Relaxed crystal structures

CsCdF3 (Pm-3m), relaxed in r2SCAN+rVV10:
{"group": "Pm-3m", "cell": {"a": 4.45}, "sites": [["Cs", "1b", 0.5, 0.5, 0.5], ["Cd", "1a", 0, 0, 0], ["F", "3d", 0.5, 0, 0]]}

Cs2HgCdF6 (Fm-3m), relaxed in r2SCAN+rVV10:
{"group": "Fm-3m", "cell": {"a": 9.006}, "sites": [["Cs", "8c", 0.25, 0.25, 0.25], ["Hg", "4a", 0, 0, 0], ["Cd", "4b", 0.5, 0.5, 0.5], ["F", "24e", 0.2543, 0, 0]]}

CsLuOF2 (P4/mmm), relaxed in r2SCAN+rVV10:
{"group": "P4/mmm", "cell": {"a": 4.473, "c": 4.263}, "sites": [["Cs", "1d", 0.5, 0.5, 0.5], ["Lu", "1a", 0, 0, 0], ["O", "1b", 0, 0, 0.5], ["F", "2f", 0, 0.5, 0]]}

CsLuHf2O6 (P-3m1), relaxed in r2SCAN+rVV10:
{"group": "P-3m1", "cell": {"a": 3.516, "c": 12.733}, "sites": [["Cs", "1b", 0, 0, 0.5], ["Lu", "1a", 0, 0, 0], ["Hf", "2d", "1/3", "2/3", 0.234], ["O", "2d", "1/3", "2/3", 0.0742], ["O", "2c", 0, 0, 0.1958], ["O", "2d", "2/3", "1/3", 0.3238]]}

Cs2HgZnF6 (Fm-3m), relaxed in r2SCAN:
{"group": "Fm-3m", "cell": {"a": 8.771}, "sites": [["Cs", "8c", 0.25, 0.25, 0.25], ["Hg", "4a", 0, 0, 0], ["Zn", "4b", 0.5, 0.5, 0.5], ["F", "24e", 0.2659, 0, 0]]}

Cs2HgZnF6 (R-3m), relaxed in r2SCAN+rVV10:
{"group": "R-3m", "cell": {"a": 6.276, "c": 31.003}, "sites": [["Cs", "6c", 0, 0, 0.1296], ["Cs", "6c", 0, 0, 0.2838], ["Hg", "6c", 0, 0, 0.4056], ["Zn", "3a", 0, 0, 0], ["Zn", "3b", 0, 0, 0.5], ["F", "18h", 0.1493, 0.8507, 0.46], ["F", "18h", 0.1812, 0.8188, 0.6295]]}

Cs2HgZnF6 (P-6m2), relaxed in r2SCAN+rVV10:
{"group": "P-6m2", "cell": {"a": 6.26, "c": 10.387}, "sites": [["Cs", "2g", 0, 0, 0.2413], ["Cs", "1e", "2/3", "1/3", 0], ["Cs", "1d", "1/3", "2/3", 0.5], ["Zn", "2h", "1/3", "2/3", 0.1307], ["Hg", "2i", "2/3", "1/3", 0.3517], ["F", "3j", 0.1905, 0.8095, 0], ["F", "3k", 0.8267, 0.1733, 0.5], ["F", "6n", 0.4874, 0.5126, 0.2367]]}
